Relaxed structures: I4/mcm Mo5Ge3(101) on R-3 ZnSnF6(01-12)

1 cell of Mo5Ge3(101) on 2 of ZnSnF6(01-12), with [11-1] along [20-2-1]; the film is strained by +1.7% and −0.4% in the plane and −0.2% along its normal. The learned potential PET-MAD placed the film on the substrate, for up to three pairs of terminations. DFT then relaxed up to 6 Å on each side of the interface, with the rest of the substrate held and the rest of the film rigid, and the same atoms of each slab alone.

The interface (60 F, 18 Ge, 30 Mo, 10 Sn and 10 Zn atoms), relaxed in r2SCAN+rVV10:
128
Lattice="5 5.4848 0 -5 5.4848 0 0 0 46.08" pbc="T T F"
F -1.791 4.758 6.982
F 3.209 4.758 6.982
F 1.49 2.898 8.234
F 1.49 8.383 8.234
F -4.153 5.644 8.29
F 0.847 5.644 8.29
Sn -2.523 4.571 8.725
Sn 2.477 4.571 8.725
Zn 0.011 1.805 8.926
Zn 0.012 7.29 8.926
F -0.963 3.456 9.307
F -1.631 6.272 9.32
F 3.369 6.272 9.32
F -0.963 8.941 9.307
F -3.174 4.374 10.599
F 1.826 4.374 10.599
F 0.788 1.616 10.741
F 0.788 7.101 10.741
F -1.593 2.421 11.98
F -0.874 5.192 11.975
F 4.126 5.192 11.975
F -1.593 7.906 11.98
Sn 0 1.39 12.531
Zn -2.5 4.132 12.531
Zn 2.5 4.132 12.531
Sn 0 6.875 12.531
F 0.87 3.082 13.078
F -3.391 5.856 13.072
F 1.609 5.856 13.072
F 0.87 8.567 13.078
F -0.739 1.165 14.353
F -1.761 3.894 14.39
F 3.239 3.894 14.39
F -0.739 6.649 14.353
F 1.63 1.977 15.665
F -4.109 4.687 15.671
F 0.891 4.687 15.671
F 1.63 7.462 15.665
Zn 0 0.927 16.212
Sn -2.5 3.669 16.212
Sn 2.5 3.669 16.212
Zn 0 6.411 16.212
F -0.891 2.651 16.754
F -1.63 5.361 16.759
F 3.37 5.361 16.759
F -0.891 8.136 16.754
F 1.761 3.444 18.035
F 1.761 8.928 18.035
F -4.261 6.173 18.072
F 0.739 6.173 18.072
F -0.87 4.256 19.347
F -0.87 9.741 19.347
F -1.609 6.966 19.353
F 3.391 6.966 19.353
Sn -0.003 0.453 19.878
Zn -2.501 3.207 19.881
Sn -0.012 5.955 19.878
Zn 2.494 3.199 19.951
F 0.852 2.133 20.444
F -3.386 4.93 20.421
F 0.877 7.628 20.44
F 1.569 4.934 20.457
F -1.74 2.925 21.731
F -0.779 5.71 21.694
F -1.781 8.518 21.739
F 4.416 5.743 21.773
F 1.582 6.456 22.97
F 0.955 9.298 22.989
F -2.884 6.732 23.413
F 0.984 3.707 23.486
Zn -0.056 5.297 23.458
Zn -4.527 5.764 23.456
Sn 2.473 8.129 23.52
Sn -2.026 8.592 23.854
F -0.963 1.569 24.075
F -1.635 4.283 24.142
F -0.399 6.567 24.851
F -4.507 5.187 25.296
F 1.706 7.948 25.327
F -2.676 7.83 26.07
Mo 0.65 6.553 26.72
Mo -4.516 5.294 27.297
Ge -0.405 4.332 27.422
Ge 3.03 6.235 27.556
Mo -2.093 6.376 27.711
Mo 2.122 3.63 27.884
Ge -0.319 8.467 28.096
Mo -2.712 3.459 28.191
Mo 0.209 2.068 28.662
Mo 0.631 6.211 29.259
Ge -3.663 5.462 29.773
Mo 3.76 4.83 29.925
Ge 2.938 7.308 30.011
Mo -1.97 7.423 29.964
Mo -1.253 4.483 30.147
Ge 1.294 3.971 30.41
Mo 0.659 8.671 30.776
Mo 0.256 1.841 31.512
Ge -0.343 6.521 31.88
Ge -2.045 3.047 32.235
Mo 2.187 5.961 32.151
Mo -2.05 8.53 32.239
Mo -2.803 5.622 32.326
Ge -0.351 10.564 32.596
Mo 0.26 4.272 33.008
Mo 0.649 8.416 33.68
Ge 1.256 2.117 34.09
Mo -1.281 1.572 34.377
Mo 2.954 4.141 34.41
Ge -2.034 4.151 34.419
Mo -1.281 6.718 34.486
Ge 1.247 6.161 34.788
Mo -4.347 5.342 35.219
Mo 0.244 4.007 35.896
Ge -0.332 8.647 36.226
Mo 2.228 8.16 36.486
Ge -2.015 5.348 36.588
Mo 2.918 5.264 36.642
Mo -2.772 7.818 36.724
Ge -0.305 1.793 37.175
Mo 0.262 6.39 37.424
Mo -4.24 5.047 37.879
Mo -1.496 3.8 38.453
Ge 1.165 4.227 38.563
Mo -1.317 8.88 38.635
Mo 2.862 6.332 38.738
Ge -2.06 6.372 39.01
Ge 1.208 8.258 39.078

The strained slab of I4/mcm Mo5Ge3(101) alone (18 Ge and 30 Mo atoms), relaxed in r2SCAN+rVV10:
48
Lattice="5 5.4848 0 -5 5.4848 0 0 0 25.6" pbc="T T F"
Mo 0.85 6.346 6.769
Ge 3.328 6.414 7.099
Ge -0.45 4.196 7.181
Mo -4.355 5.249 7.167
Mo -2.033 6.233 7.6
Ge -0.447 8.392 7.62
Mo 2.162 3.9 7.763
Mo -2.825 3.28 7.928
Mo 0.335 2.097 8.444
Mo 0.698 6.253 9.131
Ge -3.609 5.424 9.595
Mo 3.838 4.811 9.675
Ge 3.069 7.31 9.791
Mo -1.894 7.407 9.774
Mo -1.213 4.464 9.994
Ge 1.358 3.973 10.232
Mo 0.72 8.642 10.571
Mo 0.349 1.827 11.336
Ge -0.272 6.507 11.706
Ge -1.961 3.033 12.046
Mo 2.272 5.946 11.962
Mo -1.966 8.516 12.05
Mo -2.719 5.608 12.136
Ge -0.266 10.55 12.406
Mo 0.344 4.257 12.818
Mo 0.733 8.402 13.491
Ge 1.34 2.103 13.9
Mo -1.197 1.558 14.188
Ge -1.95 4.137 14.23
Mo 3.038 4.127 14.22
Mo -1.196 6.703 14.297
Ge 1.331 6.147 14.598
Mo -4.263 5.328 15.03
Mo 0.328 3.993 15.707
Ge -0.248 8.633 16.037
Mo 2.312 8.146 16.297
Ge -1.931 5.334 16.399
Mo 3.002 5.25 16.453
Mo -2.688 7.804 16.535
Ge -0.22 1.779 16.986
Mo 0.346 6.376 17.235
Mo -4.155 5.033 17.69
Mo -1.411 3.786 18.264
Ge 1.25 4.213 18.374
Mo -1.233 8.866 18.446
Mo 2.947 6.318 18.549
Ge -1.976 6.358 18.82
Ge 1.292 8.244 18.889

The interface (60 F, 18 Ge, 30 Mo, 10 Sn and 10 Zn atoms), relaxed in r2SCAN+rVV10:
128
Lattice="5 5.4848 0 -5 5.4848 0 0 0 44.8" pbc="T T F"
F -1.791 4.758 6.561
F 3.209 4.758 6.561
F 1.49 2.898 7.813
F 1.49 8.383 7.813
F -4.153 5.644 7.87
F 0.847 5.644 7.87
Sn -2.523 4.571 8.305
Sn 2.477 4.571 8.305
Zn 0.011 1.805 8.505
Zn 0.012 7.29 8.505
F -0.963 3.456 8.886
F -1.631 6.272 8.899
F 3.369 6.272 8.899
F -0.963 8.941 8.886
F -3.174 4.374 10.178
F 1.826 4.374 10.178
F 0.788 1.616 10.32
F 0.788 7.101 10.32
F -1.593 2.421 11.559
F -0.874 5.192 11.554
F 4.126 5.192 11.554
F -1.593 7.906 11.559
Sn 0 1.39 12.11
Zn -2.5 4.132 12.11
Zn 2.5 4.132 12.11
Sn 0 6.875 12.11
F 0.87 3.082 12.657
F -3.391 5.856 12.652
F 1.609 5.856 12.652
F 0.87 8.567 12.657
F -0.739 1.165 13.932
F -0.739 6.649 13.932
F -1.761 3.894 13.969
F 3.239 3.894 13.969
F 1.63 1.977 15.245
F 1.63 7.462 15.245
F -4.109 4.687 15.25
F 0.891 4.687 15.25
Zn 0 0.927 15.792
Sn -2.5 3.669 15.792
Sn 2.5 3.669 15.792
Zn 0 6.411 15.792
F -0.891 2.651 16.333
F -1.63 5.361 16.339
F 3.37 5.361 16.339
F -0.891 8.136 16.333
F 1.761 3.444 17.614
F 1.761 8.928 17.614
F -4.261 6.173 17.651
F 0.739 6.173 17.651
F -0.87 4.256 18.927
F -1.609 6.966 18.932
F 3.391 6.966 18.932
F -0.87 9.741 18.927
Zn -2.503 3.203 19.444
Sn -0.01 0.453 19.462
Zn 2.489 3.203 19.523
Sn -0.01 5.956 19.465
F 0.833 2.139 20.017
F -3.415 4.916 20.019
F 1.574 4.928 20.028
F 0.885 7.629 20.011
F -1.739 3.045 21.309
F 4.167 5.728 21.264
F -1.726 8.388 21.264
F -0.622 5.687 21.353
F 1.652 6.641 22.547
F -3.441 6.401 22.598
F 0.839 9.315 22.64
F 1.409 3.662 22.957
Zn 0.32 5.204 23.048
Zn -0.089 0.114 23.08
Sn -2.513 2.854 23.101
Sn -2.031 7.767 23.274
F -1.492 4.471 23.64
F -0.963 1.8 23.725
F 3.761 4.644 24.338
F 0.619 5.827 24.863
F 1.664 8.286 24.898
F 1.653 2.112 25.12
Mo 3.534 4.531 26.394
Mo 1.231 5.323 26.726
Ge -0.716 3.595 26.752
Ge -4.015 5.446 26.78
Mo 1.741 8.409 27.049
Mo 1.718 2.644 27.159
Ge -0.749 7.56 27.229
Mo 3.664 6.736 27.754
Mo -1.821 5.406 28.409
Ge 2.588 4.616 28.916
Mo 0.907 6.595 29.001
Mo 0.105 9.505 29.046
Ge 0.93 1.036 29.088
Mo 0.187 3.65 29.278
Ge -2.382 3.137 29.531
Mo -1.764 7.8 29.844
Mo 3.671 6.506 30.638
Ge -0.706 5.653 30.93
Ge 0.979 2.185 31.32
Mo -3.221 5.107 31.263
Mo 0.931 7.669 31.308
Mo 1.743 4.791 31.459
Ge -0.738 9.719 31.682
Mo -1.349 3.426 32.094
Mo -1.738 7.571 32.767
Ge 2.655 6.757 33.176
Mo 0.203 0.729 33.446
Ge 0.957 3.307 33.532
Mo 0.96 8.793 33.531
Mo 0.184 5.881 33.585
Ge -2.351 5.341 33.909
Mo 3.255 4.482 34.284
Mo -1.336 3.211 34.974
Ge -0.728 7.826 35.34
Mo -3.3 7.328 35.593
Ge 0.965 4.513 35.718
Mo 0.974 9.886 35.795
Ge -0.718 0.899 35.912
Mo 1.747 6.994 35.887
Mo -1.302 5.601 36.531
Mo 3.169 4.259 37.115
Mo 0.242 2.926 37.553
Ge -2.377 3.566 37.757
Mo 0.253 7.92 37.791
Mo -4.233 5.595 37.91
Mo 3.193 6.566 38.212
Ge -2.379 7.417 38.189
Ge 0.843 5.398 38.304

The strained slab of I4/mcm Mo5Ge3(101) alone (18 Ge and 30 Mo atoms), relaxed in r2SCAN+rVV10:
48
Lattice="5 5.4848 0 -5 5.4848 0 0 0 25.6" pbc="T T F"
Mo 3.561 4.471 6.899
Ge -0.676 3.593 6.969
Ge -3.947 5.433 7.013
Mo 1.187 5.423 7.219
Ge -0.726 7.472 7.432
Mo 1.775 8.358 7.43
Mo 1.67 2.563 7.68
Mo 3.776 6.71 8.076
Mo -1.726 5.401 8.758
Ge 2.621 4.587 9.269
Mo 0.937 6.578 9.394
Mo 0.135 9.421 9.369
Ge -4.018 6.401 9.482
Mo 0.222 3.605 9.619
Ge -2.339 3.112 9.866
Mo -1.689 7.78 10.232
Mo 3.696 6.47 10.971
Ge -0.662 5.633 11.307
Mo -3.159 5.053 11.639
Ge 1.015 2.137 11.68
Mo 0.994 7.653 11.69
Mo 1.761 4.738 11.814
Ge -0.696 9.688 12.048
Mo -1.306 3.395 12.46
Mo -1.695 7.54 13.133
Ge 2.698 6.726 13.543
Mo 0.246 0.698 13.812
Ge 1 3.277 13.898
Mo 1.003 8.763 13.897
Mo 0.227 5.85 13.951
Ge -2.308 5.311 14.275
Mo 3.298 4.451 14.65
Mo -1.294 3.18 15.34
Ge -0.686 7.795 15.706
Mo -3.257 7.297 15.96
Ge 1.007 4.482 16.084
Mo -3.983 4.37 16.161
Ge -0.675 0.869 16.278
Mo 1.789 6.963 16.253
Mo -1.259 5.57 16.897
Mo 3.211 4.228 17.481
Mo 0.285 2.895 17.919
Ge -2.334 3.535 18.124
Mo 0.296 7.889 18.157
Mo -4.191 5.564 18.276
Mo 3.235 6.535 18.579
Ge -2.336 7.386 18.555
Ge 0.886 5.367 18.671

The interface (60 F, 18 Ge, 30 Mo, 10 Sn and 10 Zn atoms), relaxed in r2SCAN+rVV10:
128
Lattice="5 5.4848 0 -5 5.4848 0 0 0 46.08" pbc="T T F"
F -1.791 4.758 6.912
F 3.209 4.758 6.912
F 1.49 2.898 8.164
F -4.153 5.644 8.221
F 0.847 5.644 8.221
F 1.49 8.383 8.164
Sn -2.523 4.571 8.656
Sn 2.477 4.571 8.656
Zn 0.011 1.805 8.856
Zn 0.012 7.29 8.856
F -0.963 3.456 9.238
F -1.631 6.272 9.25
F 3.369 6.272 9.25
F -0.963 8.941 9.238
F -3.174 4.374 10.529
F 1.826 4.374 10.529
F 0.788 1.616 10.671
F 0.788 7.101 10.671
F -1.593 2.421 11.91
F -0.874 5.192 11.905
F 4.126 5.192 11.905
F -1.593 7.906 11.91
Sn 0 1.39 12.461
Zn -2.5 4.132 12.461
Zn 2.5 4.132 12.461
Sn 0 6.875 12.461
F 0.87 3.082 13.008
F -3.391 5.856 13.002
F 1.609 5.856 13.002
F 0.87 8.567 13.008
F -0.739 1.165 14.283
F -1.761 3.894 14.32
F 3.239 3.894 14.32
F -0.739 6.649 14.283
F 1.63 1.977 15.596
F -4.109 4.687 15.601
F 0.891 4.687 15.601
F 1.63 7.462 15.596
Zn 0 0.927 16.143
Sn -2.5 3.669 16.143
Sn 2.5 3.669 16.143
Zn 0 6.411 16.143
F -0.891 2.651 16.684
F -1.63 5.361 16.69
F 3.37 5.361 16.69
F -0.891 8.136 16.684
F 1.761 3.444 17.965
F -4.261 6.173 18.002
F 0.739 6.173 18.002
F 1.761 8.928 17.965
F -0.87 4.256 19.278
F -1.609 6.966 19.283
F 3.391 6.966 19.283
F -0.87 9.741 19.278
Sn -0.001 0.46 19.817
Zn -2.495 3.201 19.841
Zn 2.498 3.207 19.819
Sn -0.003 5.949 19.806
F 0.88 2.138 20.378
F -3.406 4.913 20.369
F 1.59 4.924 20.366
F 0.882 7.618 20.386
F -0.765 5.739 21.619
F -1.764 2.985 21.726
F 4.287 5.729 21.651
F -1.727 8.479 21.664
F 0.948 3.844 22.963
F -3.321 6.517 23.012
F 1.676 6.526 23.067
F 0.975 9.293 23.146
Zn 0.003 5.519 23.432
Zn -4.967 5.496 23.514
Sn -2.453 8.252 23.494
Sn -2.401 2.74 23.59
F -0.794 1.689 24.118
F 3.462 4.432 24.134
F -0.847 7.197 24.061
F -1.461 4.408 24.189
F 1.633 2.598 25.244
F 1.865 7.901 25.393
Ge -0.676 6.961 27.003
Ge -4.01 5.24 27.071
Mo 1.04 5.068 27.338
Mo 1.843 2.295 27.384
Ge -0.735 3.019 27.549
Mo 1.651 8.083 27.596
Mo -1.139 9.251 28.169
Mo -1.653 5.171 28.755
Ge 2.82 6.038 28.868
Mo 0.297 1.127 29.417
Mo 1.048 4.032 29.431
Ge 1.075 9.633 29.466
Mo 0.369 6.948 29.601
Ge -2.217 7.44 29.872
Mo -1.614 2.748 30.177
Mo -1.222 9.59 30.949
Ge -0.59 4.913 31.328
Mo -3.079 5.475 31.611
Mo 1.084 2.896 31.698
Mo 1.872 5.808 31.724
Ge 1.093 8.403 31.665
Ge -0.593 0.878 32.022
Mo -1.231 7.168 32.439
Mo -1.619 3.023 33.111
Ge 2.774 3.838 33.521
Mo 0.321 9.865 33.791
Mo 1.078 1.801 33.876
Ge 1.075 7.287 33.876
Mo 0.311 4.714 33.959
Ge -2.243 5.27 34.191
Mo 3.374 6.103 34.617
Mo -1.217 7.37 35.324
Ge -0.615 2.737 35.693
Mo 1.81 8.759 35.939
Ge 1.111 6.097 36.124
Mo -3.901 6.165 36.12
Mo 1.829 3.619 36.217
Ge -0.616 9.671 36.272
Mo -1.231 5 36.784
Mo 3.385 6.322 37.459
Mo 0.273 7.617 37.96
Ge -2.393 7.115 38.117
Mo 0.303 2.86 38.17
Mo -3.971 4.915 38.254
Mo 3.463 4.003 38.642
Ge -2.332 2.96 38.715
Ge 1.342 5.348 38.974
Mo -1.128 5.119 39.162

The strained slab of I4/mcm Mo5Ge3(101) alone (18 Ge and 30 Mo atoms), relaxed in r2SCAN+rVV10:
48
Lattice="5 5.4848 0 -5 5.4848 0 0 0 25.6" pbc="T T F"
Ge -0.685 7.071 6.605
Ge -3.948 5.31 6.809
Mo 1.034 5.153 7.043
Mo 1.858 2.326 7.152
Ge -0.727 3.023 7.159
Mo 1.633 8.086 7.35
Mo -1.054 9.308 7.899
Mo -1.563 5.209 8.425
Ge 2.842 6.046 8.616
Mo 0.316 1.197 9.136
Mo 1.06 4.07 9.114
Ge -3.859 4.236 9.178
Mo 0.403 7.019 9.287
Ge -2.172 7.48 9.574
Mo -1.584 2.791 9.867
Mo -1.194 9.65 10.642
Ge -0.55 4.955 11.025
Mo -3.035 5.53 11.33
Mo 1.125 2.943 11.39
Mo 1.905 5.864 11.436
Ge 1.127 8.456 11.367
Ge -0.56 0.93 11.733
Mo -1.197 7.219 12.142
Mo -1.585 3.075 12.814
Ge 2.808 3.889 13.224
Mo 0.355 9.916 13.493
Mo 1.112 1.852 13.578
Ge 1.109 7.338 13.579
Mo 0.345 4.765 13.662
Ge -2.209 5.321 13.893
Mo 3.408 6.154 14.319
Mo -1.184 7.421 15.026
Ge -0.581 2.788 15.396
Mo 1.844 8.81 15.642
Ge 1.145 6.148 15.827
Mo -3.867 6.216 15.823
Mo 1.863 3.67 15.92
Ge -0.582 9.722 15.975
Mo -1.197 5.051 16.487
Mo 3.418 6.373 17.162
Mo 0.307 7.668 17.663
Ge -2.359 7.166 17.82
Mo 0.337 2.911 17.873
Mo -3.937 4.966 17.957
Mo 3.497 4.054 18.345
Ge -2.298 3.011 18.417
Ge 1.376 5.399 18.676
Mo -1.094 5.17 18.865
